Relaxed point defects in Ga2BeSiN4 (I-4)

Each is one defect in a periodic cell, named by the atoms that it adds and removes. Nearby atoms may have rearranged, and its site needn't be the most stable one. Unless it was free, the lattice is the bulk crystal's, which may come from another functional.

One N vacancy (Be10Ga20N39Si10, charge +3), loosely relaxed in r2SCAN:
79
Lattice="4.2894 0 8.4705 -8.5788 4.2894 0 -4.2894 -8.5788 0" pbc="T T T"
Ga -8.548 -4.302 0.022
Si -2.186 -2.177 0.002
Si -6.427 -2.145 0.002
Ga -4.3 -0.008 0.005
Si -6.421 2.145 0.024
N -5.512 -5.367 1.019
N -3.059 1.08 1.044
N -9.805 -5.353 1.078
N -7.355 -3.203 1.052
N -3.084 -3.22 1.058
N -9.813 -1.104 1.057
N -5.516 -1.088 1.052
N -1.247 -1.117 1.064
N -7.348 1.098 1.067
Be -6.456 -4.253 2.137
Be -2.164 -4.269 2.124
Ga -8.56 -2.164 2.127
Ga -0.003 -2.162 2.129
Ga -4.299 -2.139 2.124
Be -6.428 -0.012 2.124
Be -2.163 -0.014 2.113
Ga -4.256 2.113 2.136
Ga -4.514 -6.244 2.305
Be -10.502 -4.557 2.37
N -7.515 -5.214 3.194
N -3.225 -5.21 3.189
N -9.637 -3.384 3.191
N -5.345 -3.372 3.191
N -1.066 -3.376 3.178
N -7.529 -0.928 3.18
N -3.227 -0.924 3.182
N 1.069 -0.92 3.177
N -5.341 0.914 3.19
N -1.056 0.906 3.171
Ga -2.142 -6.44 4.249
Si -0.013 -4.301 4.224
Ga -6.434 -2.139 4.228
Ga -2.134 -2.139 4.227
Si -4.276 -0.009 4.23
Si 0.011 -0.001 4.242
Si -8.56 -4.296 4.258
Si -4.291 -4.261 4.263
Ga -6.424 2.111 4.251
Ga -2.171 2.145 4.281
N -3.374 -7.51 5.282
N -0.926 -5.356 5.284
N -5.208 -5.347 5.289
N -7.651 -3.228 5.291
N -3.35 -3.224 5.287
N 0.9 -3.226 5.272
N -5.209 -1.059 5.288
N -0.916 -1.05 5.276
N -3.366 1.048 5.298
N -5.213 3.226 5.296
Ga -6.432 -4.29 6.331
Be -8.581 -2.152 6.317
Be -4.223 -2.117 6.304
Be -0.015 -2.143 6.349
Ga 2.099 -0.016 6.321
Ga -6.419 0.061 6.284
Be -4.296 2.115 6.33
Be -4.293 -6.431 6.363
Ga -2.14 -4.291 6.355
Ga -2.125 0.001 6.358
N -1.077 -7.347 7.418
N -3.204 -5.516 7.422
N -5.365 -3.1 7.419
N -1.09 -3.063 7.413
N -7.503 -1.214 7.402
N -3.202 -1.22 7.424
N 1.081 -1.228 7.423
N -5.383 1.219 7.427
N -1.089 1.236 7.437
N -3.18 3.088 7.441
Si -6.199 -1.891 8.208
Ga 4.07 -0.196 8.27
Si -2.163 -6.439 8.465
Ga -0.012 -4.26 8.462
Ga -4.23 0.047 8.457

One N vacancy (Be10Ga20N39Si10, charge -3), loosely relaxed in r2SCAN:
79
Lattice="4.2894 0 8.4705 -8.5788 4.2894 0 -4.2894 -8.5788 0" pbc="T T T"
Si -6.417 -6.432 0.026
Ga -4.295 -4.357 0.017
Si -2.147 -2.146 0.018
Ga -8.608 -0.025 0.013
Ga -4.268 -0.015 0.001
Ga -12.392 -4.047 0.313
N -9.77 -5.408 1.043
N -3.096 -3.234 1.039
N -9.857 -1.128 1.015
N -7.354 1.074 1.047
N -5.609 -5.32 1.075
N -7.378 -3.179 1.051
N -5.51 -1.094 1.052
N -1.31 -1.107 1.068
N -3.065 1.074 1.058
Ga -4.162 -6.479 1.981
Ga 0.005 -2.058 2.046
Be -10.817 -4.483 2.126
Be -6.457 -4.281 2.119
Be -2.172 -4.323 2.097
Ga -4.284 -2.165 2.111
Ga -8.639 -2.149 2.089
Be -6.449 0 2.109
Be -2.112 -0.011 2.111
Ga -4.266 2.134 2.112
N -1.041 -3.358 3.149
N -7.538 -5.208 3.197
N -3.235 -5.175 3.227
N -9.688 -3.4 3.155
N -5.36 -3.355 3.201
N -7.541 -0.933 3.172
N -3.243 -0.932 3.181
N -5.35 0.921 3.187
N 1.052 -0.976 3.276
N -1.073 0.919 3.251
Ga -6.411 -6.418 4.245
Ga -2.183 -6.442 4.214
Si -8.601 -4.29 4.231
Si -4.294 -4.282 4.249
Si -0.015 -4.285 4.213
Ga -6.452 -2.141 4.243
Ga -2.123 -2.145 4.207
Si -4.283 -0.004 4.223
Si -0.001 0.003 4.264
Ga -6.431 2.134 4.277
N -3.345 -7.535 5.323
N -5.218 -5.32 5.304
N -0.947 -5.347 5.254
N -7.682 -3.227 5.266
N -3.347 -3.205 5.269
N 0.907 -3.233 5.271
N -0.93 -1.068 5.302
N -5.211 -1.046 5.264
N -3.376 1.051 5.268
N -5.207 3.233 5.3
Ga -2.15 -4.292 6.346
Be -4.251 -2.131 6.33
Ga -6.427 0.029 6.33
Ga -2.144 0.017 6.347
Be -4.281 -6.432 6.364
Be -0.004 -6.428 6.361
Ga -6.479 -4.256 6.43
Be -0.002 -2.15 6.355
Ga 2.22 0.018 6.438
Be -4.266 2.145 6.374
N -5.285 -3.013 7.342
N -7.517 -1.143 7.291
N -3.168 2.964 7.349
N -3.202 -5.517 7.416
N -1.096 -3.072 7.426
N -3.186 -1.202 7.417
N 1.089 -1.24 7.409
N -5.38 1.219 7.424
N -1.061 1.199 7.428
N -1.03 -7.332 7.495
Ga -4.304 -4.268 8.442
Si -6.595 -2.21 8.375
Si -2.157 2.137 8.449
Si -2.149 -2.144 8.468

One N vacancy (Be10Ga20N39Si10, charge +1), loosely relaxed in r2SCAN:
79
Lattice="4.2894 0 8.4705 -8.5788 4.2894 0 -4.2894 -8.5788 0" pbc="T T T"
Ga -4.28 -8.505 0.03
Ga -8.585 -4.288 0.015
Si -6.447 2.147 0.016
N -5.509 -5.372 1.033
N -7.361 -3.204 1.048
N -3.06 -3.189 1.046
N -5.516 -1.085 1.045
N -3.065 1.089 1.043
N -9.814 -5.372 1.083
N -9.83 -1.111 1.058
N -1.206 -1.067 1.051
N -7.366 1.082 1.056
Ga -4.264 -6.469 2.031
Be -6.427 -4.288 2.12
Be -2.154 -4.285 2.117
Ga -8.581 -2.16 2.118
Ga -4.288 -2.135 2.114
Ga -0.006 -2.15 2.116
Be -6.436 -0.01 2.118
Be -2.139 -0.002 2.115
Ga -4.264 2.12 2.132
Be -10.553 -4.516 2.334
N -3.237 -5.242 3.147
N -7.513 -5.214 3.186
N -9.64 -3.39 3.195
N -5.344 -3.368 3.175
N -1.063 -3.366 3.182
N -7.533 -0.93 3.179
N -3.228 -0.916 3.184
N 1.071 -0.938 3.2
N -5.346 0.916 3.189
N -1.025 0.918 3.158
Ga -6.414 -6.442 4.22
Ga -2.157 -6.435 4.236
Si -4.294 -4.303 4.214
Si -0.009 -4.294 4.227
Ga -6.43 -2.144 4.226
Ga -2.149 -2.144 4.234
Si -4.28 0.001 4.238
Si 0.007 0.001 4.241
Si -8.558 -4.302 4.253
Ga -6.423 2.112 4.268
N -3.365 -7.522 5.291
N -5.212 -5.351 5.277
N -0.936 -5.348 5.273
N -7.651 -3.229 5.284
N -3.376 -3.245 5.271
N 0.91 -3.237 5.282
N -5.211 -1.057 5.283
N -0.924 -1.053 5.28
N -3.355 1.068 5.283
N -5.208 3.23 5.294
Be -0.012 -6.425 6.332
Ga -6.434 -4.299 6.341
Ga -2.155 -4.289 6.348
Be -4.286 -2.133 6.339
Ga -6.426 0.019 6.335
Be -4.295 -6.433 6.355
Be -0.004 -2.142 6.351
Ga -2.144 0.005 6.355
Ga 2.148 -0.001 6.361
Be -4.29 2.155 6.366
N -1.088 -7.335 7.414
N -3.22 -5.502 7.424
N -5.412 -3.083 7.442
N -1.099 -3.059 7.411
N -7.513 -1.194 7.394
N -3.211 -1.226 7.418
N 1.088 -1.218 7.422
N -5.375 1.224 7.422
N -1.101 1.239 7.431
N -3.202 3.11 7.461
Si -6.443 -2.082 8.409
Si -2.156 -6.423 8.46
Ga -0.01 -4.259 8.467
Si -2.148 -2.143 8.469
Si 2.154 -2.13 8.467
Ga -4.291 -0.002 8.465
Ga -0.006 0.003 8.467

One N vacancy (Be10Ga20N39Si10, charge -1), loosely relaxed in r2SCAN:
79
Lattice="4.2894 0 8.4705 -8.5788 4.2894 0 -4.2894 -8.5788 0" pbc="T T T"
Si -6.426 -6.451 0
Ga -8.606 -4.264 0.008
Si -10.825 -1.94 0.105
Ga 0.071 -0.023 0.214
N -5.521 -5.394 1.038
N -7.357 -3.199 1.046
N -3.102 -3.232 1.035
N -5.518 -1.089 1.047
N -3.069 1.067 1.045
N -9.797 -5.385 1.062
N -1.309 -1.168 1.075
N -9.712 -0.978 1.069
N -7.339 1.107 1.065
Ga -4.039 -6.502 1.822
Be -6.414 -4.313 2.106
Be -2.145 -4.28 2.134
Ga -4.286 -2.155 2.109
Ga -8.58 -2.131 2.104
Ga -0.022 -2.14 2.116
Be -6.434 0.001 2.121
Be -2.12 -0.016 2.109
Ga -4.265 2.123 2.115
Be -10.681 -4.492 2.215
N -9.666 -3.391 3.148
N -0.986 0.938 3.133
N -7.518 -5.212 3.172
N -3.223 -5.216 3.192
N -5.347 -3.372 3.182
N -1.065 -3.359 3.211
N 1.064 -0.966 3.227
N -7.523 -0.924 3.195
N -3.233 -0.929 3.186
N -5.341 0.915 3.189
Ga -6.373 -6.433 4.184
Ga -2.165 -6.437 4.229
Si -8.575 -4.298 4.223
Si -4.291 -4.309 4.227
Si -0.01 -4.294 4.24
Ga -6.429 -2.15 4.235
Si -4.274 -0.003 4.232
Si 0.008 0.012 4.227
Ga -2.158 -2.147 4.253
Ga -6.427 2.119 4.263
N -3.358 -7.529 5.298
N -0.939 -5.354 5.28
N -5.225 -5.33 5.301
N -7.667 -3.23 5.266
N -3.399 -3.235 5.304
N 0.91 -3.229 5.278
N -5.204 -1.056 5.282
N -0.925 -1.046 5.276
N -3.342 1.07 5.253
N -5.206 3.231 5.275
Be -0.007 -2.141 6.343
Ga -6.428 0.017 6.322
Ga -2.139 0.016 6.338
Be -4.293 -6.433 6.359
Be -0.005 -6.435 6.351
Ga -6.47 -4.27 6.392
Ga -2.164 -4.298 6.354
Be -4.323 -2.12 6.384
Ga 2.176 -0.003 6.381
Be -4.278 2.161 6.352
N -7.511 -1.158 7.335
N -1.066 -7.37 7.44
N -3.221 -5.51 7.433
N -1.107 -3.058 7.406
N -3.203 -1.211 7.41
N 1.077 -1.236 7.408
N -5.379 1.227 7.399
N -1.087 1.221 7.429
N -3.211 3.039 7.41
N -5.49 -3.025 7.532
Ga -0.03 -4.307 8.457
Si 2.119 -2.174 8.462
Si -2.151 -2.141 8.462
Ga -4.251 0.046 8.455
Ga 0.001 -0.011 8.464
Si -2.153 2.153 8.466

One N vacancy (Be10Ga20N39Si10, charge +2, atomic moments summing to 0.5 μB), loosely relaxed in r2SCAN:
79
Lattice="4.2894 0 8.4705 -8.5788 4.2894 0 -4.2894 -8.5788 0" pbc="T T T"
Ga -8.567 -4.294 0.019
Si -6.432 -2.144 0
Ga -4.297 -0.003 0
Si -6.433 2.144 0.02
N -5.512 -5.367 1.023
N -5.516 -1.086 1.049
N -3.062 1.085 1.043
N -9.81 -5.363 1.079
N -7.357 -3.205 1.05
N -3.069 -3.202 1.053
N -9.819 -1.104 1.059
N -1.227 -1.093 1.06
N -7.358 1.089 1.06
Be -6.439 -4.271 2.131
Be -2.159 -4.275 2.122
Ga -8.568 -2.161 2.123
Ga -0.005 -2.159 2.124
Ga -4.293 -2.136 2.119
Be -6.432 -0.011 2.121
Be -2.153 -0.01 2.115
Ga -4.261 2.118 2.134
Ga -4.379 -6.367 2.159
Be -10.531 -4.532 2.347
N -7.515 -5.213 3.189
N -3.23 -5.226 3.169
N -9.638 -3.385 3.191
N -5.347 -3.367 3.183
N -1.064 -3.372 3.183
N -7.531 -0.928 3.18
N -3.227 -0.92 3.184
N 1.068 -0.93 3.187
N -5.344 0.916 3.189
N -1.041 0.906 3.167
Ga -2.149 -6.438 4.244
Si -4.297 -4.285 4.234
Si -0.01 -4.298 4.228
Ga -6.431 -2.14 4.228
Ga -2.143 -2.143 4.232
Si -4.278 -0.003 4.233
Si 0.011 -0.003 4.246
Ga -2.144 2.143 4.243
Si -8.561 -4.299 4.255
Ga -6.424 2.113 4.259
N -3.367 -7.518 5.288
N -0.932 -5.352 5.279
N -5.212 -5.35 5.283
N -7.653 -3.227 5.287
N -3.367 -3.237 5.278
N 0.907 -3.233 5.28
N -5.21 -1.056 5.286
N -0.921 -1.054 5.279
N -3.359 1.061 5.289
N -5.21 3.226 5.293
Ga -6.434 -4.295 6.333
Be -8.587 -2.144 6.322
Be -4.253 -2.124 6.318
Ga -6.421 0.035 6.316
Ga 2.129 -0.011 6.343
Be -4.292 2.136 6.348
Be -4.295 -6.432 6.358
Ga -2.149 -4.289 6.351
Be -0.008 -2.143 6.352
Ga -2.135 0.003 6.356
N -1.086 -7.337 7.414
N -3.214 -5.507 7.422
N -5.388 -3.092 7.43
N -1.095 -3.06 7.412
N -7.514 -1.2 7.395
N -3.206 -1.224 7.42
N 1.086 -1.223 7.422
N -5.376 1.22 7.424
N -1.094 1.236 7.433
N -3.191 3.099 7.452
Si -6.329 -1.993 8.316
Ga 4.192 -0.048 8.401
Si -2.163 -6.428 8.461
Ga -0.011 -4.255 8.465
Si 2.132 -2.152 8.467
Ga -4.261 0.019 8.458

One N vacancy (Be10Ga20N39Si10, charge -2, atomic moments summing to 0.6 μB), loosely relaxed in r2SCAN:
79
Lattice="4.2894 0 8.4705 -8.5788 4.2894 0 -4.2894 -8.5788 0" pbc="T T T"
Si -6.416 -6.427 0.021
Ga -4.286 -4.333 0.015
Si -2.127 -2.129 0.02
Ga -8.611 -0.031 0.007
Ga -4.276 -0.008 0.004
Ga -12.483 -3.974 0.224
N -3.077 -3.215 1.042
N -9.872 -1.159 1.002
N -9.803 -5.379 1.055
N -5.569 -5.337 1.074
N -7.375 -3.19 1.05
N -5.511 -1.094 1.051
N -1.249 -1.077 1.056
N -7.362 1.073 1.052
N -3.067 1.083 1.056
Ga -4.231 -6.544 2.039
Be -6.445 -4.286 2.121
Be -2.18 -4.335 2.089
Ga -8.634 -2.158 2.089
Ga -4.285 -2.16 2.114
Ga -0.01 -2.097 2.071
Be -6.449 -0.006 2.11
Be -2.117 -0.008 2.117
Ga -4.275 2.139 2.114
Be -10.736 -4.45 2.212
N -1.052 -3.374 3.15
N -7.537 -5.208 3.196
N -3.251 -5.211 3.198
N -9.681 -3.402 3.17
N -5.358 -3.359 3.193
N 1.047 -0.96 3.25
N -7.544 -0.938 3.169
N -3.241 -0.927 3.18
N -5.351 0.924 3.184
N -1.098 0.91 3.272
Ga -2.183 -6.442 4.22
Si -8.592 -4.292 4.24
Si -4.297 -4.294 4.233
Si -0.014 -4.29 4.214
Ga -6.444 -2.142 4.237
Ga -2.126 -2.147 4.207
Si -4.283 0.003 4.227
Ga -6.428 -6.421 4.256
Si -0.01 0.002 4.269
Ga -6.432 2.134 4.269
N -3.349 -7.538 5.321
N -5.218 -5.331 5.3
N -0.944 -5.35 5.255
N -7.673 -3.226 5.268
N -3.343 -3.223 5.252
N 0.906 -3.232 5.267
N -0.928 -1.074 5.306
N -5.21 -1.046 5.263
N -3.381 1.058 5.287
N -5.21 3.234 5.301
Be -0.004 -6.418 6.349
Ga -2.147 -4.292 6.346
Be -4.24 -2.135 6.312
Ga -6.424 0.035 6.33
Be -4.283 -6.433 6.363
Ga -6.462 -4.269 6.405
Be 0 -2.152 6.36
Ga -2.145 0.014 6.353
Ga 2.209 0.019 6.429
Be -4.275 2.154 6.389
N -5.267 -3.029 7.317
N -7.509 -1.145 7.308
N -3.201 -5.515 7.422
N -1.092 -3.075 7.426
N -3.186 -1.212 7.417
N 1.094 -1.23 7.42
N -5.376 1.223 7.426
N -1.072 1.215 7.433
N -3.189 3.02 7.404
N -1.039 -7.322 7.472
Si -6.537 -2.234 8.313
Ga -4.299 -4.273 8.442
Si -2.146 -2.149 8.469
Si -2.164 2.139 8.46

One Be vacancy (Be9Ga20N40Si10, charge -2), relaxed in r2SCAN:
79
Lattice="4.2894 0 8.4705 -8.5788 4.2894 0 -4.2894 -8.5788 0" pbc="T T T"
Si -6.419 -6.406 0.016
Ga -4.3 -4.285 0.007
Si -10.725 -2.151 0
Si -6.448 2.112 0.005
N -9.819 -5.386 1.049
N -3.059 -3.197 1.045
N -9.807 -1.086 1.047
N -1.23 -1.088 1.046
N -5.468 -5.381 1.094
N -11.643 -3.205 1.054
N -7.358 -3.184 1.055
N -5.512 -1.083 1.051
N -7.402 1.079 1.078
N -3.051 1.089 1.059
Ga -4.269 -6.439 2.148
Be -10.719 -4.306 2.113
Be -6.426 -4.281 2.117
Be -2.151 -4.293 2.124
Ga -0.026 -2.158 2.118
Ga -8.579 -2.147 2.116
Ga -4.286 -2.123 2.098
Be -6.443 -0.001 2.114
Be -2.139 0.008 2.118
Ga -4.29 2.145 2.102
N 1.048 -0.959 3.147
N -7.533 -5.213 3.165
N -3.225 -5.195 3.19
N -9.627 -3.366 3.17
N -1.075 -3.37 3.197
N -5.335 -3.325 3.151
N -7.531 -0.916 3.193
N -3.228 -0.917 3.184
N -5.346 0.917 3.184
N -1.049 0.902 3.182
Ga -6.407 -6.429 4.242
Si -8.577 -4.292 4.225
Si -4.317 -4.282 4.229
Si -0.012 -4.289 4.242
Ga -6.439 -2.157 4.23
Si -4.286 0.001 4.234
Si 0.031 -0.01 4.23
Ga -6.43 2.157 4.227
Ga -2.167 -6.44 4.257
Ga -2.153 -2.142 4.252
N -3.267 -7.625 5.18
N -5.312 -5.247 5.175
N -0.926 -5.339 5.29
N -7.676 -3.222 5.285
N -3.375 -3.225 5.281
N 0.924 -3.228 5.281
N -5.218 -1.058 5.281
N -0.918 -1.065 5.276
N -3.363 1.051 5.276
N -5.193 3.22 5.284
Ga -6.422 -4.32 6.342
Ga -6.438 -0.001 6.35
Ga 2.136 0.027 6.341
Be -4.278 2.142 6.346
Be -0.01 -6.436 6.354
Ga -2.174 -4.305 6.369
Be -4.293 -2.16 6.354
Be 0.002 -2.133 6.354
Ga -2.118 0.018 6.358
N -1.078 -7.352 7.434
N -5.389 -3.073 7.425
N -1.075 -3.048 7.418
N -7.492 -1.219 7.424
N -3.214 -1.242 7.409
N 1.095 -1.217 7.419
N -5.378 1.219 7.416
N -3.215 3.062 7.432
N -3.096 -5.417 7.536
N -1.191 1.131 7.52
Ga -0.003 0.037 8.446
Ga -4.286 -4.319 8.457
Si -2.143 -2.139 8.469
Si 2.143 -2.139 8.46
Ga -4.282 -0.01 8.462
Ga -4.289 4.289 8.469

One Be vacancy (Be9Ga20N40Si10, charge -1, atomic moments summing to 0.7 μB), loosely relaxed in r2SCAN:
79
Lattice="4.2894 0 8.4705 -8.5788 4.2894 0 -4.2894 -8.5788 0" pbc="T T T"
Si -6.427 -6.413 0.019
Ga -8.58 -4.295 0.005
Ga -4.299 -4.286 0.004
Si -6.434 -2.143 0
Ga -4.272 0.011 0.002
Si -6.446 2.138 0.016
N -3.061 -3.198 1.043
N -9.804 -1.085 1.047
N -1.226 -1.089 1.042
N -9.813 -5.378 1.056
N -5.481 -5.377 1.085
N -11.643 -3.203 1.052
N -7.359 -3.18 1.063
N -5.511 -1.085 1.052
N -7.382 1.08 1.068
N -3.053 1.087 1.063
Ga -4.275 -6.437 2.137
Be -10.721 -4.299 2.116
Be -6.429 -4.279 2.118
Be -2.148 -4.291 2.117
Ga -0.023 -2.158 2.114
Ga -8.58 -2.138 2.122
Ga -4.283 -2.128 2.101
Be -6.437 -0.002 2.119
Be -2.139 0.002 2.115
Ga -4.29 2.146 2.108
N -7.533 -5.208 3.171
N -3.226 -5.195 3.181
N -9.632 -3.363 3.18
N -1.069 -3.372 3.191
N -5.341 -3.33 3.155
N 1.054 -0.957 3.152
N -7.528 -0.913 3.194
N -3.228 -0.919 3.183
N -5.344 0.919 3.185
N -1.053 0.904 3.175
Ga -6.419 -6.439 4.228
Ga -2.159 -6.424 4.245
Si -8.578 -4.287 4.233
Si -4.303 -4.272 4.215
Si -0.008 -4.287 4.243
Ga -6.437 -2.148 4.232
Ga -2.153 -2.148 4.242
Si -4.286 -0.002 4.233
Si 0.008 -0.024 4.212
Ga -6.43 2.148 4.231
N -3.273 -7.63 5.165
N -5.307 -5.251 5.162
N -0.93 -5.339 5.291
N -7.668 -3.222 5.288
N -3.373 -3.228 5.279
N 0.923 -3.228 5.284
N -5.214 -1.058 5.283
N -0.922 -1.067 5.274
N -3.362 1.054 5.277
N -5.201 3.226 5.287
Ga -6.417 -4.306 6.346
Ga -2.13 0.002 6.344
Be -4.278 2.143 6.348
Be -0.009 -6.433 6.356
Ga -2.177 -4.304 6.367
Be -4.291 -2.156 6.352
Be 0 -2.141 6.354
Ga -6.436 -0.002 6.35
Ga 2.136 0.017 6.353
N -1.088 -7.35 7.431
N -5.385 -3.067 7.425
N -1.082 -3.054 7.419
N -7.494 -1.219 7.424
N -3.209 -1.237 7.412
N 1.093 -1.222 7.42
N -5.374 1.22 7.415
N -3.202 3.064 7.426
N -3.127 -5.42 7.537
N -1.182 1.106 7.538
Ga -8.577 -4.287 8.468
Si -6.436 -2.146 8.47
Si 2.148 -2.145 8.461
Ga -4.285 -0.01 8.461

One Ga vacancy (Be10Ga19N40Si10, charge -3), loosely relaxed in r2SCAN:
79
Lattice="4.2894 0 8.4705 -8.5788 4.2894 0 -4.2894 -8.5788 0" pbc="T T T"
Si -6.418 -6.403 0.035
Si -10.74 -2.184 0.039
Si -2.142 -2.142 0.002
Ga -4.266 -8.49 0.091
Ga -4.314 -4.383 0.102
N -9.771 -5.409 1.037
N -5.625 -5.315 1.023
N -11.539 -3.273 1.021
N -7.386 -3.17 1.038
N -3.068 -3.196 1.041
N -9.791 -1.072 1.04
N -5.514 -1.087 1.041
N -1.217 -1.093 1.042
N -7.349 1.087 1.042
N -3.077 1.068 1.042
Be -10.735 -4.266 2.092
Be -6.42 -4.32 2.093
Be -2.169 -4.309 2.138
Ga -4.298 -2.166 2.115
Ga -8.599 -2.138 2.114
Be -6.432 -0.002 2.115
Be -2.113 0.012 2.137
Ga -4.269 2.135 2.113
Ga -8.566 2.164 2.114
N -7.532 -5.211 3.187
N -3.166 -5.103 3.211
N -9.629 -3.367 3.19
N -5.362 -3.358 3.19
N -1.02 -3.343 3.187
N -3.265 -0.951 3.191
N -7.52 -0.92 3.186
N 1.077 -0.935 3.188
N -1.124 0.809 3.215
N -5.348 0.918 3.187
Ga -6.342 -6.45 4.128
Ga -2.234 -6.413 4.136
Si -8.578 -4.289 4.232
Si -4.254 -4.306 4.196
Si -0.003 -4.293 4.242
Ga -6.431 -2.15 4.238
Ga -2.141 -2.151 4.244
Si -4.288 -0.001 4.239
Si -0.028 0.013 4.191
Ga -6.436 2.146 4.241
N -3.374 -7.53 5.265
N -0.918 -5.358 5.277
N -5.209 -5.341 5.265
N -7.656 -3.236 5.289
N -3.376 -3.209 5.306
N 0.932 -3.243 5.296
N -0.899 -1.089 5.306
N -5.223 -1.048 5.293
N -3.37 1.07 5.268
N -5.214 3.237 5.289
Be -4.288 -6.433 6.321
Ga -2.145 -4.304 6.35
Ga -2.136 0.006 6.312
Ga 2.145 0.03 6.349
Be -4.276 2.151 6.349
Be -0.008 -6.436 6.364
Ga -6.423 -4.298 6.354
Be -0.002 -2.159 6.367
Be -4.282 -2.148 6.351
Ga -6.45 -0.017 6.382
N -1.093 -7.349 7.43
N -3.226 -5.536 7.388
N -5.356 -3.05 7.392
N -1.079 -3.076 7.431
N -7.49 -1.237 7.439
N -3.19 -1.207 7.41
N 1.097 -1.22 7.417
N -5.378 1.222 7.418
N -1.092 1.216 7.402
N -3.207 3.065 7.423
Ga -4.286 -4.292 8.449
Si -2.143 -2.151 8.458
Ga -4.286 -0.004 8.467
Ga 0.002 0.004 8.462
Si -2.14 2.148 8.456

One Ga vacancy (Be10Ga19N40Si10, charge -2, atomic moments summing to 0.7 μB), loosely relaxed in r2SCAN:
79
Lattice="4.2894 0 8.4705 -8.5788 4.2894 0 -4.2894 -8.5788 0" pbc="T T T"
Si -6.42 -6.405 0.044
Si -10.724 -2.155 0.025
Ga -4.288 -8.509 0.078
Ga -4.322 -4.366 0.091
N -9.778 -5.399 1.04
N -5.611 -5.316 1.038
N -11.524 -3.285 1.022
N -7.383 -3.173 1.04
N -3.069 -3.196 1.039
N -9.787 -1.068 1.041
N -5.517 -1.086 1.039
N -1.221 -1.095 1.043
N -7.351 1.088 1.043
N -3.081 1.069 1.044
Be -10.72 -4.285 2.117
Be -6.427 -4.314 2.098
Be -2.153 -4.29 2.115
Ga -4.3 -2.158 2.11
Ga -8.589 -2.138 2.116
Be -6.432 -0.002 2.115
Be -2.125 0.007 2.128
Ga -4.273 2.135 2.118
Ga -8.57 2.158 2.114
N -7.532 -5.209 3.187
N -3.141 -5.1 3.212
N -9.626 -3.368 3.189
N -5.362 -3.358 3.185
N -1.032 -3.347 3.19
N -7.521 -0.918 3.187
N -3.262 -0.949 3.189
N 1.077 -0.939 3.188
N -1.117 0.813 3.198
N -5.349 0.919 3.189
Ga -6.355 -6.452 4.127
Ga -2.206 -6.432 4.16
Si -8.576 -4.291 4.235
Si -4.281 -4.299 4.199
Si -0.003 -4.292 4.241
Ga -6.432 -2.146 4.237
Ga -2.143 -2.143 4.242
Si -4.286 0.001 4.238
Si -0.022 0.005 4.191
Ga -6.435 2.142 4.246
N -3.374 -7.53 5.261
N -0.926 -5.359 5.274
N -5.209 -5.349 5.257
N -7.656 -3.233 5.289
N -3.373 -3.232 5.293
N 0.928 -3.244 5.296
N -0.903 -1.081 5.3
N -5.22 -1.05 5.293
N -3.363 1.074 5.265
N -5.215 3.239 5.291
Be -4.29 -6.438 6.323
Ga -6.426 -4.301 6.345
Be -4.286 -2.146 6.349
Ga -2.137 0.007 6.316
Be -0.009 -6.439 6.366
Ga -2.144 -4.308 6.36
Be -0.001 -2.157 6.365
Ga -6.448 -0.013 6.378
Ga 2.144 0.026 6.353
Be -4.279 2.157 6.351
N -1.093 -7.347 7.437
N -3.222 -5.538 7.396
N -5.364 -3.065 7.404
N -1.081 -3.076 7.428
N -7.495 -1.234 7.442
N -3.192 -1.213 7.404
N 1.094 -1.218 7.416
N -5.377 1.224 7.416
N -1.095 1.22 7.404
N -3.208 3.078 7.432
Ga -4.276 -4.298 8.456
Si -2.144 -2.151 8.457
Si 2.145 -2.143 8.468
Ga -4.28 0.001 8.459
Ga -0.002 0.005 8.462
Si -2.142 2.147 8.46

One Si vacancy (Be10Ga20N40Si9, charge -4), loosely relaxed in r2SCAN:
79
Lattice="4.2894 0 8.4705 -8.5788 4.2894 0 -4.2894 -8.5788 0" pbc="T T T"
Si -6.431 -6.423 -0.001
Ga -4.296 -4.318 0.035
Si -10.726 -2.145 0.008
Si -2.141 -2.146 0
Ga -0.012 0.006 0.026
N -9.76 -5.381 0.994
N -11.628 -3.199 1.041
N -9.802 -1.082 1.049
N -5.507 -1.092 1.036
N -1.232 -1.101 1.037
N -7.354 1.073 1.027
N -3.119 1.089 0.982
N -5.512 -5.374 1.058
N -7.367 -3.184 1.072
N -3.062 -3.212 1.054
Be -10.713 -4.333 2.116
Be -6.442 -4.311 2.127
Be -2.143 -4.292 2.138
Ga -8.592 -2.134 2.138
Ga -4.284 -2.146 2.116
Be -6.422 0.017 2.111
Be -2.157 0.033 2.111
Ga -4.288 2.139 2.117
Ga -4.32 -6.536 2.194
Ga 0.032 -2.06 2.18
N -1.23 0.971 3.041
N -7.359 3.307 3.034
N -7.55 -5.192 3.193
N -3.238 -5.214 3.175
N -5.354 -3.369 3.18
N -1.048 -3.371 3.17
N -9.626 -3.344 3.192
N -7.509 -0.914 3.18
N -3.248 -0.947 3.181
N -5.325 0.899 3.187
Si -8.599 -4.287 4.239
Si -4.293 -4.309 4.231
Si 0.008 -4.268 4.231
Ga -6.435 -2.146 4.233
Si -4.274 -0.004 4.231
Ga -2.096 2.075 4.199
Ga -6.486 2.217 4.197
Ga -2.212 -6.488 4.28
Ga -2.077 -2.091 4.265
N -5.238 -5.333 5.282
N -0.893 -5.323 5.277
N -3.389 -3.253 5.272
N -7.659 -3.223 5.29
N 0.948 -3.241 5.28
N -5.211 -1.067 5.285
N -3.378 1.05 5.295
N -5.21 3.238 5.303
N -3.302 -7.364 5.439
N -0.991 -1.232 5.438
Be -4.251 -6.427 6.347
Ga -6.441 -4.3 6.349
Ga -2.134 -4.28 6.333
Be -4.273 -2.155 6.346
Ga -6.431 0.009 6.339
Ga -2.07 -0.035 6.276
Ga 2.067 0.032 6.302
Be -4.29 2.144 6.341
Be -0.014 -6.428 6.357
Be -0.035 -2.154 6.353
N -5.384 -3.06 7.418
N -7.477 -1.214 7.425
N -3.224 -1.239 7.441
N 1.093 -1.249 7.429
N -5.378 1.213 7.422
N -1.11 1.23 7.404
N -3.21 3.072 7.429
N -1.064 -7.348 7.45
N -3.182 -5.451 7.452
N -1.088 -3.112 7.479
Ga -0.014 0.001 8.407
Ga -4.276 -4.275 8.469
Si -2.15 -2.15 8.467
Ga -4.272 0.002 8.469
Si -2.142 2.135 8.463
